Relaxed surfaces of La3B2N4 (Immm)

Miller indices refer to the conventional cell with roughly a = 3.6 Å, b = 6.4 Å, c = 11.0 Å. A slab's termination, or an adsorbate's site, needn't be the most stable one. Unless it was free, the lattice is the bulk crystal's, which may come from another functional.

A (121) slab (10 B, 15 La and 20 N atoms), relaxed in r2SCAN:
45
Lattice="6.6227 0 0 -1.5213 8.2418 0 0 0 26.0546" pbc="T T F"
N 5.783 0.19 7.903
La -0.239 2.638 8.011
B -1.16 7.845 8.067
N 1.748 4.232 8.186
La 3.838 5.528 8.451
N -0.138 7.124 8.528
N 4.009 2.973 8.599
La 3.379 0.396 8.83
B 2.542 3.181 8.8
B 1.651 2.29 10.14
La 0.678 5.233 10.19
N 2.747 6.838 10.29
N 0.21 2.631 10.357
La 6.619 0.002 10.814
N 4.872 5.515 10.841
N 2.354 1.274 10.943
La 4.381 2.961 11.18
B 3.458 5.835 11.157
B 2.588 4.977 12.467
La 1.729 7.822 12.567
N 5.313 1.197 12.758
N 1.163 5.286 12.75
La 0.996 2.584 13.027
N 3.301 3.972 13.297
N -0.692 8.125 13.304
La 5.364 5.589 13.488
B 6.026 0.192 13.587
La 4.234 2.208 14.874
B 3.635 7.575 14.897
N -0.362 3.895 15.111
La 1.996 5.167 15.241
N 2.221 7.896 15.214
N 1.781 2.538 15.697
N 4.346 6.573 15.764
B 0.34 2.879 15.915
La -0.208 8.178 15.864
La 5.235 4.773 17.225
B 6.072 1.987 17.255
N 4.605 2.196 17.455
N 0.608 6.287 17.527
La 3.255 7.883 17.603
N 0.243 0.937 17.869
La 2.23 2.531 18.043
B 1.631 5.566 17.988
N 2.831 4.979 18.152

A (001) slab (6 B, 9 La and 12 N atoms), relaxed in r2SCAN:
27
Lattice="3.6318 0 0 0 6.418 0 0 0 31.0603" pbc="T T F"
La 1.816 0 8.037
N 0 1.545 8.751
N 0 4.873 8.751
La 1.816 3.209 9.847
B 0 0.909 10.087
B 0 5.509 10.087
N 0 1.654 11.338
N 0 4.764 11.338
La 1.816 0 12.238
La 0 3.209 13.305
N 1.816 1.577 14.243
N 1.816 4.841 14.243
La 0 0 15.53
B 1.816 2.297 15.53
B 1.816 4.121 15.53
N 1.816 1.577 16.817
N 1.816 4.841 16.817
La 0 3.209 17.756
La 1.816 0 18.823
N 0 1.654 19.722
N 0 4.764 19.722
B 0 0.909 20.973
B 0 5.509 20.973
La 1.816 3.209 21.213
N 0 1.545 22.31
N 0 4.873 22.31
La 1.816 0 23.024

A (110) slab (16 B, 24 La and 32 N atoms), relaxed in r2SCAN:
72
Lattice="7.3743 0 0 0 11.0028 0 0 0 28.2833" pbc="T T F"
La 0.241 0 8.09
B 6.112 5.501 8.396
B 2.844 0 8.472
N 2.251 1.287 8.537
N 2.251 9.716 8.537
N 6.102 4.174 8.597
N 6.102 6.829 8.597
La 4.483 2.295 9.323
La 4.483 8.708 9.323
La 0.872 3.314 9.434
La 0.872 7.689 9.434
N 6.892 1.287 10.069
N 6.892 9.716 10.069
N 3.171 4.181 10.237
N 3.171 6.822 10.237
B 6.246 0 10.47
B 2.558 5.501 10.478
La 5.367 5.501 11.008
La 1.844 0 11.174
B 4.686 0 11.343
B 0.946 5.501 11.368
N 4.05 1.298 11.696
N 0.326 4.2 11.725
N 0.326 6.803 11.725
N 4.05 9.705 11.696
La 6.346 2.195 12.533
La 6.346 8.808 12.533
La 2.676 3.298 12.577
La 2.676 7.705 12.577
N 1.319 1.285 13.333
N 1.319 9.718 13.333
N 5.004 4.212 13.351
N 5.004 6.791 13.351
B 0.676 0 13.706
B 4.369 5.501 13.716
La 7.245 5.501 14.066
La 3.597 0 14.217
B 6.472 0 14.568
B 2.792 5.501 14.577
N 5.838 1.29 14.933
N 2.149 4.217 14.95
N 2.149 6.786 14.95
N 5.838 9.713 14.933
La 0.791 2.203 15.707
La 0.791 8.799 15.707
La 4.496 3.307 15.75
La 4.496 7.696 15.75
N 3.141 1.301 16.558
N 6.792 4.203 16.587
N 6.792 6.799 16.587
N 3.141 9.702 16.558
B 2.521 0 16.915
B 6.156 5.501 16.94
La 1.623 5.501 17.109
La 5.475 0 17.275
B 0.909 0 17.805
B 4.596 5.501 17.813
N 0.296 1.32 18.046
N 0.296 9.683 18.046
N 3.95 4.215 18.214
N 3.95 6.788 18.214
La 2.596 2.188 18.85
La 2.596 8.815 18.85
La 6.359 3.207 18.96
La 6.359 7.796 18.96
N 4.74 1.328 19.686
N 1.216 4.214 19.746
N 1.216 6.789 19.746
N 4.74 9.675 19.686
B 0.623 5.501 19.811
B 4.73 0 19.888
La 3.226 5.501 20.193

A (011) slab (12 B, 18 La and 24 N atoms), relaxed in r2SCAN:
54
Lattice="6.6227 0 0 -1.9916 6.9853 0 0 0 32.2714" pbc="T T F"
La 0.454 0.152 7.992
N 1.567 2.113 8.636
N 0.411 6.033 8.65
La 2.284 4.441 9.498
La 3.503 0.996 9.627
N 4.76 5.312 9.732
N 5.938 1.505 9.777
B 0.665 2.069 9.799
B -0.411 5.554 9.781
N 2.922 2.793 11.344
B 1.499 2.366 11.396
B 0.486 5.755 11.399
N 1.912 6.148 11.354
La 5.388 3.435 11.629
La 4.363 6.894 11.744
N 0.772 2.144 12.653
N -0.237 5.554 12.661
La 3.107 0.891 13.386
La 2.124 4.38 13.379
N 4.452 3.145 14.064
N 3.444 6.659 14.08
La -0.129 1.859 15.018
La -1.119 5.337 15.027
B 3.731 2.948 15.343
N 2.312 2.535 15.368
N 1.306 6.051 15.37
B 2.729 6.447 15.354
N 0.405 0.102 16.901
B 4.602 3.205 16.929
N -0.601 3.617 16.903
B 3.613 6.691 16.918
La 2.83 0.816 17.245
La 1.84 4.294 17.253
N 3.882 3.008 18.207
N 2.898 6.479 18.191
La -0.414 1.773 18.893
La -1.397 5.261 18.885
N 1.947 0.599 19.611
N 0.939 4.008 19.618
La 1.979 6.244 20.528
La 2.946 2.718 20.643
N 6.421 0.005 20.917
B 1.224 0.398 20.872
N 5.411 3.36 20.927
B 0.212 3.786 20.876
B 2.122 0.598 22.49
N 3.573 0.841 22.539
B 1.046 4.084 22.473
N 2.395 4.648 22.494
La 4.831 5.156 22.644
La 6.049 1.711 22.773
N 1.3 0.119 23.622
N 0.144 4.039 23.635
La 1.257 6 24.28

A (101) slab (12 B, 18 La and 24 N atoms), relaxed in r2SCAN with the first 18 atoms held:
54
Lattice="6.418 0 0 0 11.5867 0 0 0 25.2941" pbc="T T F"
La 3.209 4.655 11.269
La 0 10.448 11.269
La 3.209 0.959 11.961
La 0 6.752 11.961
N 1.631 2.862 12.589
N 4.787 2.862 12.589
N 1.578 8.655 12.589
N 4.84 8.655 12.589
B 0.91 4.086 12.993
B 5.508 4.086 12.993
B 2.299 9.879 12.993
B 4.119 9.879 12.993
N 1.631 5.31 13.397
N 4.787 5.31 13.397
N 1.578 11.103 13.397
N 4.84 11.103 13.397
La 0 1.419 14.025
La 3.209 7.213 14.025
La 3.209 5.606 8.067
La 0 11.388 8.054
La 3.209 2.153 8.586
La 0 7.943 8.591
N 1.719 4.032 9.107
N 4.699 4.032 9.107
N 1.489 9.825 9.103
N 4.929 9.825 9.103
B 0.887 5.215 9.46
B 5.531 5.215 9.46
B 2.321 11.008 9.453
B 4.097 11.008 9.453
N 1.586 0.689 9.799
N 4.832 0.689 9.799
N 1.621 6.48 9.817
N 4.797 6.48 9.817
La 0 2.636 10.47
La 3.209 8.43 10.499
La 3.209 3.594 14.559
La 0 9.211 14.816
La 0 5.634 15.511
La 3.209 11.404 15.488
N 1.677 7.475 16.059
N 4.741 7.475 16.059
N 1.525 1.654 16.176
N 4.893 1.654 16.176
B 2.263 8.739 16.535
B 4.155 8.739 16.535
B 1.512 2.927 16.609
B 4.906 2.927 16.609
N 1.68 4.253 16.735
N 4.738 4.253 16.735
N 1.549 10.008 16.67
N 4.869 10.008 16.67
La 3.209 6.079 17.375
La 0 11.496 17.454

A (116) slab (14 B, 21 La and 28 N atoms), relaxed in r2SCAN:
63
Lattice="7.3743 0 0 1.6788 10.9628 0 0 0 28.1927" pbc="T T F"
N 5.509 2.606 8.206
La 6.517 0.556 8.366
N 1.284 1.293 8.936
B 6.283 3.167 9.246
La 3.456 2.346 9.257
N 5.856 10.942 9.492
B 0.675 2.335 9.715
La 6.403 8.66 9.914
N 6.003 4.279 10.128
N 8.575 9.687 10.221
La 8.185 5.327 10.532
B 4.754 0.407 10.787
N 1.367 3.053 10.772
La 3.496 10.659 10.803
N 4.19 8.279 11.004
B 8.015 10.63 11.215
La 4.664 5.849 11.477
N 4.08 1.404 11.629
N 6.943 6.96 11.799
La 6.438 2.523 12.077
B 4.743 8.624 12.334
N 2.286 5.61 12.534
La 1.806 8.247 12.469
N 8.69 10.936 12.481
B 6.305 7.896 12.776
La 2.771 3.075 12.969
N 4.065 9.556 13.248
N 5.108 4.197 13.389
La 6.36 10.735 13.643
B 2.907 5.912 13.861
N 0.435 2.824 14.131
La 7.374 5.522 14.096
N 6.94 8.219 14.061
B 4.468 5.131 14.332
La 1.014 0.308 14.549
N 2.266 6.846 14.804
N 3.31 1.487 14.945
La 4.603 7.968 15.224
B 1.069 3.147 15.417
N 6.059 0.107 15.712
La 5.568 2.796 15.724
N 5.089 5.433 15.658
B 2.632 2.419 15.859
La 8.311 8.52 16.116
N 7.806 4.083 16.394
N 3.294 9.639 16.564
La 2.711 5.194 16.716
B 6.734 0.413 16.978
N 3.185 2.764 17.188
La 3.879 0.384 17.39
N 6.007 7.99 17.42
B 2.621 10.636 17.406
La 6.564 5.716 17.66
N 6.173 1.356 17.972
N 1.372 6.764 18.064
La 0.971 2.383 18.279
B 6.699 8.708 18.478
N 1.518 0.101 18.7
B 8.466 7.876 18.947
La 3.918 8.697 18.936
N 6.091 9.75 19.257
La 8.232 10.487 19.826
N 1.866 8.437 19.986

A (213) slab (14 B, 21 La and 28 N atoms), relaxed in r2SCAN with the first 26 atoms held:
63
Lattice="6.6227 0 0 -1.399 12.2746 0 0 0 27.015" pbc="T T F"
N 0.341 3.117 11.308
La 4.508 10.298 11.303
B 4.015 0.317 11.706
N 0.314 10.914 11.777
N 5.435 0.467 12.083
B 1.734 11.064 12.154
La 1.241 1.084 12.558
N 5.408 8.265 12.552
La 4.631 2.997 12.719
La 1.398 4.91 12.88
N 2.455 10.003 12.885
B -0.494 7.204 13.284
N 3.827 5.526 13.354
B 5.247 5.676 13.731
N 0.926 7.354 13.661
N 2.298 2.877 14.13
La 3.355 7.97 14.135
La 0.122 9.883 14.296
N 5.968 4.615 14.463
La 3.512 11.796 14.457
N 0.717 0.138 14.932
B 3.019 1.816 14.861
N 4.439 1.966 15.238
B 2.138 0.288 15.309
La 0.246 2.582 15.712
N 4.412 9.763 15.707
La 5.531 8.858 8.21
N 4.3 0.076 8.262
La 1.902 7.021 8.256
N 1.287 9.294 8.6
B 3.63 11.155 8.593
N 5.062 11.119 8.947
B 2.711 9.546 8.956
La 0.944 11.675 9.326
N -0.172 6.834 9.397
La 5.482 1.47 9.587
N 3.494 8.439 9.566
La 2.465 3.408 9.856
B 0.448 5.691 10.115
N 4.769 3.951 10.264
N 1.916 5.783 10.409
B -0.422 4.161 10.569
La 4.414 6.408 10.904
N 3.285 1.367 10.955
La 1.091 8.423 11.271
La 3.684 4.6 15.772
La 0.4 6.497 16.096
N 1.457 11.501 16.08
N 2.873 7.104 16.435
B 5.172 8.681 16.427
N -0.013 8.921 16.77
B 4.279 7.162 16.866
La 2.364 9.376 17.161
La -0.709 11.202 17.305
N 5.001 6.016 17.424
N 1.008 4.41 17.451
La 3.709 1.203 17.668
B 2.135 3.968 18.009
N 5.929 2.023 18.337
N 3.37 3.543 18.282
B 0.468 1.428 18.647
N 1.572 0.695 18.722
La 5.544 4.408 18.857

A (123) slab (12 B, 18 La and 24 N atoms), relaxed in r2SCAN with the first 21 atoms held:
54
Lattice="6.6227 0 0 1.1182 9.6281 0 0 0 29.1528" pbc="T T F"
B 3.133 1.77 12.13
La 3.635 8.567 12.565
B 3.019 5.736 13.001
N 3.854 1.205 13.289
N 4.439 6.052 13.255
La 6.868 6.821 13.365
La 4.911 3.54 13.776
N 0.717 4.309 13.887
N 1.302 9.156 13.853
B 2.138 4.625 14.141
La 1.521 1.794 14.576
B 2.023 8.591 15.012
N 2.858 4.061 15.3
N 3.443 8.907 15.266
La 4.754 0.049 15.376
La 3.915 6.395 15.788
N 5.811 2.383 15.864
N 6.344 7.165 15.898
B 1.142 7.481 16.152
La 7.148 4.65 16.587
B 6.532 1.819 17.023
N 4.216 0.918 8.088
La 5.31 2.71 8.551
B 4.985 0.069 8.988
N 6.397 0.362 9.294
La 2.25 0.958 9.376
N 3.328 3.419 9.814
La 1.414 7.553 9.787
N 3.781 8.167 9.941
B 5.221 8.492 10.081
La 4.46 5.753 10.647
B 4.029 2.891 11
N 5.47 3.231 11.191
N 6.012 7.892 11.187
La 1.273 3.873 11.397
La 5.904 0.682 11.802
N 2.29 6.272 11.807
N 1.704 1.464 11.88
N 1.321 2.151 17.338
N 1.886 6.969 17.346
La 3.733 2.876 17.394
La 2.938 9.34 17.715
N 4.246 0.283 17.841
B 5.628 0.663 18.146
N 4.648 5.225 18.1
La 6.351 7.638 18.54
B 5.601 4.79 19.134
N 6.995 5.13 19.099
N 6.488 0.059 19.17
La 2.592 5.721 19.347
La 0.502 2.386 19.783
N 2.684 3.216 20.095
B 3.956 3.401 20.322
N 5.217 3.842 20.259

A (101) slab (12 B, 18 La and 24 N atoms), relaxed in r2SCAN:
54
Lattice="6.418 0 0 0 11.5867 0 0 0 25.9864" pbc="T T F"
La 0 11.361 8.154
La 3.209 2.451 8.513
La 0 7.796 8.644
N 1.488 9.777 9.147
N 4.93 9.777 9.147
N 1.645 3.948 9.348
N 4.773 3.948 9.348
B 0.939 5.211 9.486
B 5.479 5.211 9.486
B 2.303 10.961 9.502
B 4.115 10.961 9.502
N 1.643 0.681 9.734
N 4.775 0.681 9.734
N 1.528 6.472 9.975
N 4.89 6.472 9.975
La 3.209 8.39 10.428
La 0 2.567 10.562
La 3.209 4.806 11.092
La 0 10.361 11.47
La 3.209 0.988 11.922
La 0 6.748 12.039
N 1.587 8.669 12.545
N 4.831 8.669 12.545
N 1.62 2.837 12.629
N 4.798 2.837 12.629
B 0.903 4.073 13.013
B 5.515 4.073 13.013
B 2.306 9.892 12.973
B 4.112 9.892 12.973
N 1.622 5.296 13.441
N 4.796 5.296 13.441
N 1.589 11.128 13.358
N 4.829 11.128 13.358
La 3.209 7.217 13.947
La 0 1.391 14.064
La 3.209 3.604 14.517
La 0 9.159 14.895
La 3.209 11.398 15.424
La 0 5.575 15.558
N 1.681 7.493 16.011
N 4.737 7.493 16.011
N 1.566 1.698 16.252
N 4.852 1.698 16.252
B 0.906 3.004 16.484
B 5.512 3.004 16.484
B 2.27 8.754 16.501
B 4.148 8.754 16.501
N 1.564 10.017 16.638
N 4.854 10.017 16.638
N 1.721 4.188 16.84
N 4.697 4.188 16.84
La 3.209 6.169 17.342
La 0 11.514 17.474
La 3.209 2.604 17.832

A (110) slab (8 B, 12 La and 16 N atoms), relaxed in r2SCAN with the first 13 atoms held:
36
Lattice="6.6227 0 0 -2.5171 6.1258 0 0 0 27.8353" pbc="T T F"
N 3.329 2.652 11.784
N 1.188 4.087 11.784
La 4.229 0.396 12.561
La -1.241 4.062 12.561
N 1.8 0.371 13.338
N -0.341 1.805 13.338
B 0.38 0.566 13.694
La 1.992 2.972 14.142
B 3.604 5.377 14.59
N 4.325 4.138 14.945
N 2.184 5.573 14.945
La 5.225 1.881 15.722
La -0.246 5.548 15.722
La 0.123 0.184 8.083
B 1.57 2.343 8.484
N 2.303 1.123 8.565
N 0.164 2.557 8.565
La 4.286 2.524 9.39
La 0.705 4.923 9.39
N 5.277 0.296 10.078
N -1.732 4.993 10.078
B 3.469 5.176 10.499
La 1.002 1.495 11.151
B 2.611 3.896 11.401
N 2.801 1.853 16.59
N 0.649 3.295 16.59
B 1.388 2.071 16.95
La 3.017 4.502 17.262
B 0.472 0.704 17.836
N 5.652 0.927 18.032
N -1.291 5.58 18.032
La 3.364 0.862 18.905
La -0.481 3.439 18.905
N 3.706 3.148 19.668
N 1.503 4.624 19.668
B 2.595 3.873 19.871

A (211) slab (12 B, 18 La and 24 N atoms), relaxed in r2SCAN:
54
Lattice="6.6227 0 0 -0.5927 11.2201 0 0 0 25.5212" pbc="T T F"
N 1.032 6.353 7.763
B 2.132 7.122 7.822
La 0.546 3.959 7.946
N 3.24 7.753 8.236
La 6.447 0.067 8.77
N 2.65 3.727 8.853
La 5.669 7.225 8.887
B 4.105 3.736 9.064
N 4.949 4.941 9.112
B 5 2.2 9.53
N 4.405 0.846 9.616
N 6.469 2.315 9.744
La 2.811 9.689 9.684
La 2.581 5.834 10.194
N 5.203 9.433 10.288
La 2.316 2.019 10.613
B 0.015 9.532 10.711
N 0.691 10.869 10.698
N 0.174 6.772 11.207
B 0.894 8.067 11.194
La 5.935 4.375 11.383
N 2.318 8.181 11.644
La 5.598 0.53 12.047
N 1.721 4.168 12.12
La 4.786 7.899 12.406
B 3.143 4.228 12.527
N 3.86 5.536 12.531
N 3.289 1.412 12.991
B 4.005 2.72 12.994
La 1.77 10.269 13.116
N 5.427 2.78 13.401
La 1.55 6.418 13.474
N 4.237 9.987 13.877
La 1.213 2.573 14.138
N 0.352 0.176 14.314
B 5.662 10.101 14.327
N 5.865 7.299 14.823
B -0.082 8.636 14.81
La 4.833 4.929 14.908
N 1.353 8.736 15.233
La 4.567 1.114 15.327
N 0.679 4.633 15.777
La 3.744 8.479 15.837
N 2.743 6.102 15.905
B 2.149 4.748 15.991
N 2.199 2.007 16.409
B 3.043 3.212 16.458
La 0.886 10.943 16.634
N 4.498 3.221 16.668
La 0.701 6.881 16.751
N 3.316 10.415 17.285
La -0.021 2.989 17.575
B 4.424 11.046 17.699
N 6.116 0.595 17.758

A (114) slab (10 B, 15 La and 20 N atoms), relaxed in r2SCAN:
45
Lattice="7.3743 0 0 -0.1099 8.3803 0 0 0 26.939" pbc="T T F"
N 5.586 3.275 8.178
La 6.561 1.311 8.676
B 6.374 4.015 9.116
N 1.332 2.142 9.156
La 3.544 3.224 9.27
B 0.698 3.313 9.721
N 5.989 5.239 9.802
N 4.269 0.982 9.906
La 0.799 6.323 10.023
N 1.371 4.109 10.752
La 4.675 7.069 10.805
N 6.927 8.188 10.933
B 4.831 1.568 11.133
La 1.902 1.149 11.396
B 6.4 0.922 11.708
N 4.136 2.678 11.835
N 2.285 7.009 11.924
La 6.448 3.897 12.057
La 2.793 4.61 12.838
N 7.041 1.474 12.915
N 5.108 5.806 13.002
B 2.903 7.551 13.178
La 0 7.223 13.469
B 4.471 6.896 13.761
N 2.376 0.26 13.937
N 0.443 4.592 14.024
La 4.692 1.456 14.101
La 1.036 2.169 14.882
N 5.089 7.437 15.015
N 3.348 3.388 15.104
B 1.084 5.143 15.231
La 5.582 4.917 15.543
B 2.653 4.498 15.805
N 0.447 6.258 16.006
La 2.699 7.377 16.134
N 6.113 1.957 16.187
La 6.575 8.123 16.916
N 3.215 5.084 17.033
N 1.495 0.826 17.137
B 6.787 2.753 17.218
La 3.94 2.841 17.669
B 1.11 2.051 17.823
N 6.152 3.924 17.782
La 0.923 4.754 18.263
N 1.898 2.79 18.76
